Relaxed point defects in HfSn2O6 (Cmmm)

Each is one defect in a periodic cell, named by the atoms that it adds and removes. Nearby atoms may have rearranged, and its site needn't be the most stable one. Unless it was free, the lattice is the bulk crystal's, which may come from another functional.

One O vacancy (Hf12O71Sn24, charge +2), loosely relaxed in r2SCAN:
107
Lattice="3.3871 -10.1653 3.205 6.7742 0 9.6149 -6.7742 0 9.6149" pbc="T T T"
O 0.049 -2.117 3.204
Hf 0.002 -0.065 3.229
O 1.372 -6.737 4.79
O 2.095 -3.487 4.752
Sn -0.01 -3.439 4.812
O -1.313 -0.035 4.818
O 1.322 -0.005 4.822
Sn 3.392 -6.935 4.965
Sn 0.009 -6.78 6.416
O 3.394 -5.487 6.419
O 0.014 -4.728 6.415
Sn 3.386 -3.405 6.402
O 0.027 -2.103 6.397
O -3.405 -1.319 6.407
O 3.403 -1.324 6.365
Hf -0.001 -0.013 6.419
O 3.392 -8.146 6.532
Hf 0 -10.158 8.008
Hf 6.774 -10.055 8.043
O -1.319 -6.775 8.007
O 1.324 -6.777 8.017
O 5.46 -6.763 8.024
O -2.08 -3.392 8.017
Sn -0.002 -3.405 8.012
O 2.076 -3.393 8.005
O 4.706 -3.394 8.006
Hf -3.387 -0.025 8.003
O -1.321 -0.02 8.016
O 1.322 -0.023 8.016
Hf 3.388 -0.033 8.016
Sn 3.391 -6.755 8.077
O -0.02 -8.842 9.626
O 3.391 -8.09 9.647
Sn -0.001 -6.78 9.607
Sn 6.784 -6.758 9.619
O -3.389 -5.481 9.602
O 3.392 -5.439 9.643
O -0.014 -4.719 9.613
O 6.79 -4.706 9.615
Sn -3.392 -3.401 9.619
Sn 3.386 -3.38 9.618
O -0.029 -2.093 9.622
O 6.798 -2.08 9.633
O 3.413 -1.323 9.619
Hf 0.002 -0.007 9.612
Hf 6.773 -0.04 9.615
O 6.799 -8.813 9.661
O -3.412 -1.321 9.66
Sn -3.384 -6.928 11.058
O -2.086 -10.135 11.216
O 8.86 -10.136 11.217
O 1.303 -6.767 11.207
Sn 3.391 -6.762 11.232
O 5.48 -6.763 11.216
O -1.368 -6.715 11.23
O 8.148 -6.713 11.24
Sn 0.009 -3.412 11.212
O 2.071 -3.374 11.217
O 4.71 -3.382 11.218
Sn 6.764 -3.44 11.229
O 1.317 -0.01 11.211
Hf 3.386 0 11.22
O -4.685 -3.48 11.27
O -2.101 -3.478 11.269
O -0.025 -8.812 12.775
O 6.797 -8.849 12.807
O 3.392 -8.084 12.816
O -3.386 -7.947 12.816
Sn 0.009 -6.765 12.806
Sn 6.773 -6.8 12.82
O 3.388 -5.443 12.817
O 0.01 -4.72 12.809
O 6.765 -4.742 12.828
Sn 3.386 -3.375 12.818
Sn -3.39 -3.134 12.819
O -0.05 -2.089 12.807
O 3.404 -1.311 12.816
O -3.408 -1.18 12.813
O -2.084 -10.09 14.418
Hf 0.001 -10.057 14.388
O 2.062 -10.141 14.412
O 8.863 -10.126 14.424
O 1.298 -6.777 14.416
Sn 3.391 -6.759 14.402
O 5.48 -6.786 14.426
O -1.366 -6.721 14.393
O -2.095 -3.478 14.364
Sn 0.008 -3.413 14.399
O 2.065 -3.375 14.416
O 4.705 -3.382 14.42
O -1.322 -0.002 14.407
O 1.314 -0.032 14.404
Hf 3.386 -10.163 16.012
O -0.023 -8.78 16.02
O 6.795 -8.835 16.019
O 3.387 -8.08 15.993
Sn -0.002 -6.738 16.027
O 3.383 -5.435 15.991
O -0.014 -4.703 16.013
Sn 3.382 -3.375 16.018
O -0.029 -2.108 16.011
Hf 0.001 -0.062 15.998
O 1.321 -6.762 17.627
Sn 3.39 -6.746 17.561
Sn -0.002 -3.407 17.626
O 2.064 -3.39 17.633
O 3.387 -8.142 19.109

One O vacancy (Hf12O71Sn24, charge +1, atomic moments summing to 0.7 μB), loosely relaxed in r2SCAN:
107
Lattice="3.3871 -10.1653 3.205 6.7742 0 9.6149 -6.7742 0 9.6149" pbc="T T T"
O 0.028 -2.096 3.203
Hf 0.001 -0.023 3.21
O 1.334 -6.746 4.792
O 2.077 -3.458 4.781
Sn -0.012 -3.422 4.807
O -1.312 -0.01 4.808
Sn 3.393 -6.814 4.855
O 3.391 -8.096 6.434
Sn 0.006 -6.78 6.411
O 3.391 -5.46 6.423
O 0.002 -4.722 6.413
Sn 3.383 -3.394 6.409
O 0.016 -2.092 6.398
O -3.393 -1.319 6.405
O 3.392 -1.324 6.379
Hf 0 -0.006 6.411
Hf 0 -10.158 8.009
O 4.705 -10.159 8.014
Hf 6.775 -10.105 8.026
O -1.314 -6.781 8.01
O 1.322 -6.783 8.013
Sn 3.391 -6.764 8.038
O 5.461 -6.776 8.016
O -2.075 -3.382 8.011
Sn -0.004 -3.402 8.01
O 2.069 -3.383 8.009
O 4.704 -3.385 8.01
Hf -3.386 -0.017 8.006
O -1.316 -0.012 8.012
O 1.317 -0.015 8.012
Hf 3.387 -0.022 8.016
O -0.009 -8.845 9.625
O 6.787 -8.832 9.639
O 3.392 -8.086 9.626
Sn 0.005 -6.781 9.611
Sn 6.78 -6.77 9.616
O -3.387 -5.456 9.598
O 3.39 -5.446 9.624
O -0.002 -4.718 9.61
O 6.776 -4.713 9.61
Sn -3.392 -3.393 9.612
Sn 3.384 -3.385 9.615
O -0.02 -2.088 9.62
O 6.788 -2.086 9.625
O -3.397 -1.324 9.642
O 3.397 -1.325 9.618
Hf 0.001 -0.002 9.613
Hf 6.774 -0.029 9.614
O -2.076 -10.162 11.218
O 8.851 -10.161 11.218
Sn -3.381 -6.81 11.167
O 1.319 -6.775 11.211
Sn 3.392 -6.761 11.223
O 5.464 -6.772 11.213
O -1.325 -6.734 11.229
O 8.11 -6.733 11.232
O -4.701 -3.455 11.239
O -2.084 -3.455 11.239
Sn 0.007 -3.411 11.213
O 2.069 -3.379 11.216
O 4.702 -3.384 11.217
Sn 6.761 -3.426 11.223
O 1.315 -0.006 11.215
Hf 3.386 -0.001 11.218
O 6.783 -8.85 12.81
O -0.007 -8.832 12.798
O 3.392 -8.082 12.818
O -3.384 -8.045 12.817
Sn 0.02 -6.774 12.813
Sn 6.764 -6.793 12.818
O 3.387 -5.446 12.819
O 0.019 -4.718 12.815
O 6.755 -4.73 12.823
Sn 3.383 -3.379 12.819
Sn -3.392 -3.265 12.817
O -0.033 -2.086 12.813
O -3.394 -1.265 12.818
O 3.392 -1.315 12.819
O 2.068 -10.152 14.418
O 8.853 -10.155 14.42
O -2.075 -10.137 14.418
Hf 0.001 -10.11 14.405
O 1.317 -6.782 14.421
Sn 3.392 -6.76 14.415
O 5.465 -6.785 14.424
O -1.324 -6.739 14.403
O -2.082 -3.456 14.394
Sn 0.006 -3.409 14.41
O 2.067 -3.379 14.419
O 4.701 -3.383 14.42
O 1.313 -0.009 14.417
Hf 3.387 -10.163 16.019
O -0.011 -8.814 16.019
O 6.786 -8.84 16.019
O 3.39 -8.081 16.014
Sn 0.005 -6.76 16.025
O 3.386 -5.442 16.012
O -0.002 -4.71 16.02
Sn 3.382 -3.38 16.021
O -0.021 -2.09 16.014
Hf 0.001 -0.02 16.017
O 2.07 -10.156 17.623
O 1.322 -6.776 17.628
Sn 3.392 -6.758 17.601
Sn -0.004 -3.403 17.624
O 2.064 -3.381 17.626
O 3.39 -8.093 19.206

One Hf vacancy (Hf11O72Sn24, charge -4), loosely relaxed in r2SCAN:
107
Lattice="3.3871 -10.1653 3.205 6.7742 0 9.6149 -6.7742 0 9.6149" pbc="T T T"
O -0.006 -2.108 3.213
Hf 0.08 -0.001 3.161
O 1.322 -6.781 4.807
Sn 3.404 -6.758 4.81
O 2.048 -3.493 4.829
Sn 0.001 -3.42 4.807
O -1.318 -0.003 4.815
O 1.301 -0.003 4.825
Hf -3.386 -0.002 4.867
O 3.385 -8.065 6.418
Sn 0.004 -6.801 6.412
O 3.363 -5.444 6.419
O -0.001 -4.74 6.406
Sn 3.385 -3.369 6.397
O -0.001 -2.104 6.409
O -3.385 -1.337 6.403
O 3.386 -1.338 6.418
Hf 0.001 -0.001 6.41
O -1.314 -6.763 8.012
O 1.322 -6.763 8.012
Sn 3.393 -6.75 8.015
O 5.442 -6.673 8.034
O -2.053 -3.493 7.99
Sn -0.003 -3.419 8.008
O 2.067 -3.405 8.011
O 4.703 -3.405 8.012
O -5.473 -0.002 7.994
O -1.299 -0.002 7.994
O 1.319 -0.001 8.003
Hf 3.388 -0.001 7.951
O 5.455 -0.001 8.003
O -3.386 -1.452 9.441
O 0.003 -8.83 9.604
O 6.774 -8.831 9.622
O 3.39 -8.064 9.615
Sn 0.004 -6.8 9.626
Sn 6.777 -6.8 9.603
O -3.385 -5.447 9.614
O 3.39 -5.429 9.618
O 0.025 -4.725 9.604
O 6.749 -4.726 9.631
Sn -3.39 -3.386 9.62
Sn 3.385 -3.368 9.612
O 0.005 -2.103 9.605
O 6.768 -2.105 9.604
O 3.387 -1.326 9.609
Hf -6.696 -0.001 9.657
Hf -0.078 -0.002 9.659
Sn -3.381 -6.751 11.216
O 5.456 -6.766 11.217
O 8.094 -6.762 11.217
O -1.329 -6.673 11.195
O 1.342 -6.675 11.195
Sn 3.389 -6.748 11.217
O -4.718 -3.475 11.218
O -2.061 -3.472 11.218
Sn -0.014 -3.411 11.213
O 2.067 -3.388 11.217
O 4.705 -3.388 11.218
Sn 6.785 -3.405 11.217
O -5.549 -0.007 11.216
O 1.344 0 11.215
Hf 3.389 -0.002 11.217
O 5.433 -0.003 11.218
Hf 0.001 -10.163 11.402
O 0.004 -8.715 12.644
O 6.776 -8.842 12.814
O -3.391 -8.066 12.813
O 3.396 -8.06 12.811
Sn 0.005 -6.783 12.821
Sn 6.778 -6.799 12.815
O -3.412 -5.451 12.823
O 3.415 -5.433 12.82
O 0.026 -4.718 12.816
O 6.748 -4.736 12.819
Sn -3.39 -3.387 12.817
Sn 3.385 -3.37 12.823
O 0.005 -2.103 12.825
O 3.387 -1.327 12.824
Hf -0.075 -0.002 12.776
O -3.39 -1.454 12.994
Hf -3.386 -0.002 14.236
O 2.163 -10.163 14.422
Sn 3.378 -6.764 14.422
O 5.458 -6.781 14.42
O -1.324 -6.696 14.421
O 1.332 -6.695 14.421
O -2.056 -3.495 14.443
Sn -0.004 -3.418 14.422
O 2.07 -3.406 14.422
O 4.708 -3.402 14.421
O -1.299 -0.003 14.438
O 1.321 -0.004 14.43
O 6.776 -8.843 16.029
O 3.396 -8.064 16.035
Sn 0.004 -6.784 16.02
O 3.415 -5.443 16.007
O 0 -4.723 16.024
Sn 3.386 -3.37 16.035
O -0.001 -2.101 16.026
Hf 0.001 -0.001 16.025
O -0.003 -8.717 16.198
O 1.336 -6.677 17.648
Sn 3.388 -6.742 17.625
O 2.053 -3.492 17.605
Sn 0.001 -3.427 17.628
O 3.39 -8.068 19.227

One Hf vacancy (Hf11O72Sn24, charge -3, atomic moments summing to 0.8 μB), loosely relaxed in r2SCAN:
107
Lattice="3.3871 -10.1653 3.205 6.7742 0 9.6149 -6.7742 0 9.6149" pbc="T T T"
O -0.004 -2.109 3.212
Hf 0.069 -0.005 3.158
O 1.322 -6.78 4.808
Sn 3.398 -6.768 4.816
O 2.055 -3.469 4.819
Sn -0.003 -3.417 4.808
O -1.318 -0.003 4.817
O 1.307 -0.005 4.82
Hf -3.387 -0.001 4.856
O 3.388 -8.068 6.422
Sn 0.004 -6.799 6.411
O 3.373 -5.443 6.415
O 0 -4.736 6.406
Sn 3.384 -3.371 6.402
O -0.001 -2.102 6.409
O -3.386 -1.334 6.409
O 3.387 -1.335 6.412
Hf 0.001 -0.001 6.41
O -1.314 -6.764 8.012
O 1.321 -6.764 8.013
Sn 3.389 -6.751 8.016
O 5.449 -6.698 8.024
O -2.059 -3.471 8
Sn 0 -3.417 8.008
O 2.068 -3.405 8.011
O 4.703 -3.405 8.012
O -5.467 -0.001 8.001
O 1.32 0.001 8.001
Hf 3.389 -0.001 7.964
O 5.457 0 8.003
Hf -3.386 -0.001 8.155
O -3.387 -1.451 9.441
O 0.002 -8.833 9.612
O 6.776 -8.836 9.615
O 3.391 -8.066 9.615
Sn 0.005 -6.798 9.622
Sn 6.778 -6.8 9.607
O -3.387 -5.462 9.617
O 3.389 -5.432 9.617
O 0.016 -4.725 9.609
O 6.759 -4.728 9.625
Sn -3.39 -3.414 9.622
Sn 3.385 -3.369 9.613
O 0.002 -2.1 9.602
O 6.77 -2.106 9.609
O 3.388 -1.326 9.609
Hf -6.704 -0.006 9.664
O 2.082 -10.164 11.204
Sn -3.384 -6.772 11.218
Sn 3.393 -6.751 11.216
O 5.459 -6.766 11.217
O 8.094 -6.769 11.217
O -1.324 -6.702 11.205
O 1.334 -6.699 11.204
O -4.714 -3.464 11.217
O -2.066 -3.46 11.216
Sn -0.009 -3.399 11.209
O 2.067 -3.388 11.216
O 4.705 -3.392 11.218
Sn 6.78 -3.408 11.218
O -5.543 -0.007 11.219
O 1.344 0.001 11.215
Hf 3.388 -0.002 11.217
O 5.431 -0.004 11.219
O 0.003 -8.715 12.647
O 6.776 -8.842 12.814
O -3.387 -8.073 12.819
O 3.394 -8.059 12.812
Sn 0.006 -6.751 12.826
Sn 6.778 -6.798 12.818
O -3.402 -5.466 12.822
O 3.406 -5.433 12.818
O 0.017 -4.702 12.816
O 6.758 -4.734 12.82
Sn -3.391 -3.418 12.812
Sn 3.385 -3.37 12.821
O 0.001 -2.096 12.82
O 3.387 -1.326 12.825
Hf 3.32 -10.163 12.865
O -3.389 -1.453 12.988
Hf -3.386 -0.004 14.277
O 2.158 -10.162 14.419
Sn 3.384 -6.76 14.421
O 5.458 -6.777 14.421
O -1.32 -6.708 14.421
O 1.328 -6.706 14.421
O -2.061 -3.467 14.433
Sn -0.001 -3.397 14.421
O 2.069 -3.4 14.422
O 4.704 -3.402 14.422
O -1.306 -0.003 14.433
O 1.32 -0.003 14.431
Hf 3.319 -10.163 15.976
O 6.776 -8.842 16.03
O 3.393 -8.063 16.029
Sn 0.005 -6.758 16.016
O 3.405 -5.441 16.014
O 0.001 -4.709 16.022
Sn 3.385 -3.369 16.033
O -0.002 -2.096 16.029
Hf 0.001 -0.002 16.024
O -0.001 -8.721 16.192
Sn 3.392 -6.753 17.622
O 1.332 -6.704 17.638
O 2.057 -3.467 17.615
Sn -0.003 -3.417 17.632
O 3.39 -8.074 19.225

One Sn vacancy (Hf12O72Sn23, charge -4), loosely relaxed in r2SCAN:
107
Lattice="3.3871 -10.1653 3.205 6.7742 0 9.6149 -6.7742 0 9.6149" pbc="T T T"
O -0.027 -2.085 3.207
O 1.237 -6.817 4.805
Sn 0.014 -3.388 4.796
O 2.062 -3.307 4.806
O -1.334 -0.086 4.834
O 1.334 -0.097 4.834
Hf 3.383 -0.062 4.806
Hf 3.392 -10.086 6.402
Sn 0.052 -6.773 6.383
O -0.023 -4.69 6.411
Sn 3.388 -3.427 6.406
O -0.025 -2.074 6.418
O -3.386 -1.344 6.408
O 3.389 -1.35 6.42
O 3.384 -5.362 6.519
O 3.39 -8.22 6.661
Sn 3.392 -6.721 7.921
O -1.309 -6.773 7.995
O 1.3 -6.766 8.037
O 5.481 -6.774 8.039
O -2.069 -3.379 8.014
Sn 0.001 -3.389 8.007
O 2.051 -3.306 8.041
O 4.715 -3.311 8.04
O -5.438 -0.088 7.983
O 5.446 -0.09 7.985
Hf -3.392 -0.014 8.014
O -1.31 -0.014 8.009
O 1.313 -0.017 8.008
Hf 3.397 -0.037 8.007
Hf 3.391 -10.139 9.595
O 0.004 -8.863 9.61
O 6.778 -8.878 9.609
O 3.387 -8.076 9.622
Sn 0.007 -6.784 9.613
Sn 6.78 -6.795 9.614
O -3.382 -5.44 9.607
O 3.386 -5.438 9.619
O 0.001 -4.705 9.61
O 6.775 -4.717 9.616
Sn -3.389 -3.385 9.621
Sn 3.385 -3.383 9.61
O 0.002 -2.068 9.616
O 6.775 -2.085 9.606
O -3.366 -1.323 9.609
O 3.37 -1.321 9.645
O -1.289 -6.769 11.19
O 1.316 -6.776 11.236
Sn 3.392 -6.759 11.199
O 5.463 -6.784 11.232
O 8.077 -6.778 11.19
Sn -0.003 -3.396 11.213
O 2.064 -3.385 11.214
O 4.697 -3.384 11.214
Sn 6.776 -3.376 11.211
O -4.715 -3.312 11.188
O -2.047 -3.311 11.185
O -5.443 -0.027 11.215
O 5.447 -0.02 11.217
Sn -3.381 -6.716 11.309
O -3.379 -8.216 12.57
O -3.376 -5.355 12.708
Hf 3.39 -10.153 12.813
Hf -3.384 -10.084 12.827
O 0.026 -8.874 12.797
O 6.753 -8.871 12.788
O 3.389 -8.089 12.8
Sn 6.823 -6.776 12.842
O 3.388 -5.44 12.804
O 0.024 -4.696 12.809
O 6.751 -4.699 12.803
Sn -3.387 -3.418 12.818
Sn 3.385 -3.386 12.814
O 0.026 -2.075 12.817
O -3.366 -1.337 12.794
O 3.369 -1.33 12.805
Sn -0.046 -6.784 12.85
Hf -0.013 -10.159 14.426
O 2.08 -10.159 14.421
O 4.702 -10.153 14.421
Hf 6.794 -10.127 14.417
O -1.232 -6.807 14.426
O 1.379 -6.785 14.424
Sn 3.391 -6.763 14.423
O 5.402 -6.788 14.423
Sn -0.016 -3.412 14.427
O 2.068 -3.396 14.418
O 4.699 -3.397 14.422
O -2.056 -3.302 14.418
O -1.307 -0.025 14.424
O 1.317 -0.014 14.424
Hf 3.397 -0.02 14.42
Hf 3.39 -10.161 16.03
O 3.392 -8.093 16.045
Sn -0.044 -6.792 16.001
O 3.391 -5.445 16.042
O 0.024 -4.7 16.043
Sn 3.384 -3.396 16.026
O 0.027 -2.079 16.01
O 0.026 -8.888 16.053
O 6.753 -8.87 16.054
O 1.318 -6.785 17.609
Sn 3.391 -6.767 17.647
Sn -0.003 -3.383 17.633
O 2.075 -3.384 17.627
Hf 3.389 -10.145 19.246
O 3.395 -8.08 19.224

One Sn vacancy (Hf12O72Sn23, charge -3, atomic moments summing to 0.8 μB), loosely relaxed in r2SCAN:
107
Lattice="3.3871 -10.1653 3.205 6.7742 0 9.6149 -6.7742 0 9.6149" pbc="T T T"
O -0.024 -2.087 3.206
O 1.27 -6.812 4.804
Sn 0.006 -3.381 4.798
O 2.062 -3.321 4.807
O -1.332 -0.081 4.833
O 1.334 -0.088 4.833
Hf -3.376 -0.013 4.805
Hf 3.382 -0.038 4.808
Hf 3.391 -10.09 6.403
Sn 0.04 -6.772 6.394
O -0.013 -4.696 6.405
Sn 3.385 -3.404 6.405
O -0.022 -2.077 6.421
O -3.386 -1.339 6.408
O 3.39 -1.337 6.417
O 3.382 -5.377 6.485
O 3.389 -8.21 6.642
Sn 3.392 -6.74 7.933
O -1.31 -6.771 8
O 1.305 -6.755 8.031
O 5.477 -6.762 8.03
O -2.071 -3.387 8.015
Sn -0.002 -3.393 8.007
O 2.054 -3.329 8.03
O 4.711 -3.337 8.027
O -5.437 -0.084 7.985
O 5.444 -0.082 7.986
Hf -3.393 -0.012 8.013
O -1.312 -0.01 8.011
O 1.315 -0.014 8.011
Hf 3.398 -0.023 8.009
Hf 3.39 -10.143 9.597
O 0.003 -8.855 9.612
O 6.777 -8.863 9.611
O 3.388 -8.078 9.622
Sn 0.006 -6.782 9.614
Sn 6.78 -6.786 9.613
O -3.382 -5.445 9.617
O 3.386 -5.442 9.61
O 0.001 -4.707 9.61
O 6.775 -4.715 9.616
Sn -3.391 -3.389 9.621
Sn 3.385 -3.386 9.608
O -0.001 -2.073 9.617
O 6.773 -2.088 9.605
O -3.366 -1.326 9.61
O 3.371 -1.323 9.635
O -1.294 -6.757 11.199
O 1.319 -6.773 11.23
Sn 3.393 -6.761 11.198
O 5.462 -6.78 11.226
O 8.081 -6.765 11.197
Sn -0.002 -3.399 11.214
O 2.065 -3.39 11.214
O 4.695 -3.389 11.214
Sn 6.772 -3.378 11.212
O -4.713 -3.334 11.199
O -2.054 -3.339 11.199
O -5.445 -0.032 11.216
Hf -3.4 0 11.219
O 5.45 -0.024 11.216
Sn -3.381 -6.741 11.294
O -3.38 -8.21 12.587
O -3.38 -5.375 12.742
Hf 3.39 -10.155 12.814
Hf -3.384 -10.09 12.824
O 0.017 -8.864 12.805
O 6.765 -8.859 12.802
O 3.391 -8.085 12.805
Sn -0.028 -6.782 12.837
Sn 6.81 -6.772 12.83
O 3.389 -5.444 12.807
O 0.015 -4.701 12.816
O 6.761 -4.702 12.81
Sn -3.391 -3.399 12.821
Sn 3.385 -3.387 12.817
O 0.02 -2.076 12.814
O -3.367 -1.329 12.804
O 3.37 -1.329 12.81
O 2.078 -10.159 14.421
O 4.703 -10.155 14.421
Hf 6.793 -10.143 14.418
O -1.25 -6.81 14.424
O 1.365 -6.784 14.423
Sn 3.394 -6.764 14.423
O 5.422 -6.787 14.423
Sn -0.012 -3.403 14.425
O 2.067 -3.396 14.419
O 4.698 -3.398 14.422
O -2.061 -3.32 14.419
O -1.308 -0.017 14.422
O 1.317 -0.012 14.422
Hf 3.39 -10.159 16.028
O 0.017 -8.871 16.04
O 6.767 -8.859 16.042
O 3.393 -8.088 16.039
Sn -0.028 -6.785 16.011
O 3.392 -5.447 16.037
O 0.016 -4.703 16.034
Sn 3.384 -3.394 16.025
O 0.02 -2.081 16.01
O 1.321 -6.781 17.613
Sn 3.392 -6.766 17.646
Sn -0.002 -3.384 17.631
O 2.074 -3.39 17.626
Hf 3.389 -10.148 19.247
O 3.396 -8.082 19.222

One interstitial Hf atom (Hf13O72Sn24, charge +4), loosely relaxed in r2SCAN:
109
Lattice="3.3871 -10.1653 3.205 6.7742 0 9.6149 -6.7742 0 9.6149" pbc="T T T"
O 0.017 -2.108 3.197
Hf 0.067 -0.056 3.167
Sn 3.36 -6.761 4.806
Sn -0.068 -3.438 4.808
O 2.005 -3.415 4.849
O -1.266 -0.1 4.764
Hf 3.372 -0.023 4.804
O 1.286 -6.742 4.868
O 3.382 -8.135 6.357
O 3.447 -5.472 6.416
Sn 3.33 -3.419 6.416
O 0.022 -2.064 6.376
O -3.5 -1.388 6.396
Sn -0.035 -6.784 6.477
O -0.129 -4.708 6.478
O 3.333 -1.336 6.453
Sn 3.494 -6.884 7.927
O 4.714 -10.12 8.011
O -1.424 -6.9 8.029
O 5.483 -6.806 8.005
O 1.396 -6.691 8.01
O 4.663 -3.357 7.994
Sn -0.159 -3.263 7.982
O -2.184 -3.246 8.011
Hf -3.257 -0.182 8.049
O -1.256 -0.105 8.034
O 5.466 -0.039 8.045
O 1.965 -3.623 8.149
Hf 3.408 -10.155 9.598
O 0.288 -9.035 9.598
O 6.847 -8.84 9.594
Hf -1.393 -8.11 9.616
O 3.392 -8.082 9.605
Sn 6.772 -6.781 9.612
Sn 1.328 -5.522 9.62
O 3.359 -5.471 9.605
O -3.415 -5.438 9.616
O 6.668 -4.722 9.626
O -0.347 -4.578 9.617
Sn -3.474 -3.384 9.634
Sn 3.46 -3.236 9.607
O 6.798 -2.062 9.577
O 0.019 -2.027 9.629
O 3.316 -1.251 9.624
O -3.482 -1.334 9.672
O -1.997 -9.849 11.015
O 1.962 -3.652 11.064
O 4.71 -10.098 11.208
Hf 6.759 -10.108 11.207
O -1.416 -6.896 11.2
O 5.489 -6.833 11.221
O 1.405 -6.703 11.217
O 8.031 -6.719 11.238
O -4.761 -3.46 11.233
O 4.661 -3.362 11.217
Sn 6.743 -3.397 11.21
O -2.169 -3.304 11.243
O 5.503 -0.018 11.176
Sn 3.503 -6.874 11.273
Sn -3.519 -6.637 11.287
Sn -0.153 -3.242 11.267
O -1.266 -0.01 11.261
O 0.079 -8.865 12.739
O -0.104 -4.712 12.741
O 3.275 -1.381 12.726
Hf -3.336 -10.117 12.815
O 6.794 -8.81 12.82
O -3.477 -8.05 12.806
Sn -0.028 -6.794 12.753
O 3.46 -5.482 12.801
O 6.683 -4.72 12.823
Sn 3.325 -3.452 12.791
Sn -3.472 -3.336 12.848
O -3.458 -1.289 12.803
Hf 3.45 -10.143 12.852
O 3.369 -8.101 12.861
Sn 6.753 -6.758 12.877
O -3.411 -5.395 12.871
O 0.063 -2.029 12.88
O -2.035 -10.117 14.383
Hf 0.043 -10.103 14.431
Hf 6.82 -10.072 14.424
O -1.336 -6.828 14.366
Sn 3.36 -6.753 14.421
O 1.291 -6.742 14.368
Sn -0.066 -3.467 14.402
O 2.004 -3.465 14.37
O -2.122 -3.33 14.425
O 4.64 -3.309 14.404
Hf 3.51 -0.201 14.364
O -1.307 -0.046 14.389
O 4.738 -10.096 14.455
O 5.431 -6.828 14.475
Hf 3.443 -10.081 16.039
O 0.023 -8.835 16.043
O 3.286 -8.039 16.037
Sn -0.026 -6.785 15.969
O 3.389 -5.418 15.987
O -0.078 -4.735 16.012
Sn 3.297 -3.402 15.995
O 0.019 -2.127 16.016
Hf -0.172 -0.15 16.024
O 6.837 -8.868 16.104
O 1.254 -6.699 17.604
Sn 3.248 -6.653 17.576
O 2.016 -3.458 17.625
Sn -0.031 -3.446 17.632
O 4.771 -9.847 17.814
O 3.294 -8.045 19.23

One interstitial Sn atom (Hf12O72Sn25, charge +4), loosely relaxed in r2SCAN:
109
Lattice="3.3871 -10.1653 3.205 6.7742 0 9.6149 -6.7742 0 9.6149" pbc="T T T"
O -0.007 -2.086 3.184
Hf -0.051 -0.004 3.224
O 1.376 -6.835 4.769
Sn 3.459 -6.778 4.817
Sn -0.009 -3.397 4.808
O 2.064 -3.334 4.816
O 1.278 -0.009 4.785
Hf 3.316 -0.013 4.812
O -3.403 -1.387 6.24
O 3.443 -8.086 6.39
Sn 0.046 -6.76 6.385
O 3.412 -5.449 6.392
O -0.025 -4.694 6.444
Sn 3.386 -3.385 6.413
O -0.019 -2.037 6.373
O 3.419 -1.311 6.41
O 2.018 -10.068 8.034
O 1.372 -6.832 7.971
Sn 3.438 -6.749 7.994
O 5.485 -6.742 7.994
O 4.71 -3.413 8.014
Sn 0.004 -3.298 7.988
O 2.067 -3.346 8.004
O -2.13 -3.05 8.005
Hf -3.152 -0.547 7.988
O -5.45 -0.251 8.012
O -1.297 -0.005 8.004
Hf 3.341 -0.005 8.017
O -1.25 -6.823 8.055
O -3.358 -5.427 9.521
Hf 3.406 -10.119 9.585
O 6.739 -8.858 9.607
O 3.419 -8.053 9.609
Sn 6.736 -6.815 9.602
Sn 0.156 -6.622 9.552
O 3.346 -5.437 9.595
O 6.811 -4.762 9.625
O -0.024 -4.622 9.575
Sn -3.41 -3.388 9.636
Sn 3.379 -3.376 9.61
O 6.747 -2.159 9.638
O -0.025 -2.018 9.613
O 3.412 -1.31 9.618
Hf 6.598 -0.19 9.686
O -0.168 -8.871 9.823
O -3.42 -1.356 9.772
O 4.685 -10.152 11.208
O 8.832 -10.147 11.222
Sn -1.661 -8.497 11.213
O 1.341 -6.762 11.201
O 5.462 -6.751 11.221
O 8.019 -6.813 11.22
Sn 3.429 -6.724 11.207
O -1.285 -6.559 11.207
Sn -3.618 -6.408 11.231
O -4.705 -3.554 11.234
O -2.084 -3.44 11.228
O 4.69 -3.403 11.221
Sn -0.007 -3.322 11.204
O 2.055 -3.344 11.208
O 1.274 -0.008 11.227
Hf 3.319 -0.003 11.221
Sn 6.75 -3.478 11.252
O -0.163 -8.851 12.608
O -3.194 -8.075 12.611
Hf 3.41 -10.106 12.83
O 6.736 -8.85 12.826
O 3.41 -8.048 12.806
Sn 6.739 -6.801 12.844
O 3.34 -5.438 12.821
O 0.031 -4.664 12.795
Sn 3.369 -3.363 12.814
Sn -3.394 -3.308 12.841
O -0.04 -2.05 12.83
O -3.441 -1.267 12.758
Sn 0.17 -6.655 12.867
O -3.38 -5.398 12.909
O 6.792 -4.747 12.855
O 3.338 -1.284 12.86
O -2.148 -10.116 14.369
Hf -0.072 -10.067 14.441
O 2.016 -10.062 14.383
O -1.238 -6.811 14.377
O 5.479 -6.754 14.446
Sn 3.442 -6.744 14.42
O -2.069 -3.359 14.42
Sn -0.011 -3.408 14.409
O 2.043 -3.426 14.409
O 4.696 -3.436 14.404
O 8.787 -10.161 14.45
O 1.38 -6.848 14.459
Hf 3.334 -10.15 15.995
O 6.734 -8.82 16.001
O 3.434 -8.084 16.023
O 0.049 -4.747 16.006
Sn 3.363 -3.453 15.98
O -0.049 -2.14 16.037
Hf -0.186 -0.173 15.953
O -0.037 -8.825 16.055
Sn 0.05 -6.79 16.052
O 3.434 -5.476 16.069
O 2.009 -10.149 17.594
Hf 6.7 -10.101 17.594
Sn 3.456 -6.833 17.626
Sn -0.007 -3.489 17.635
O 2.068 -3.309 17.622
O 4.619 -10.119 17.674
O 1.382 -6.848 17.678
O 3.568 -8.087 19.434
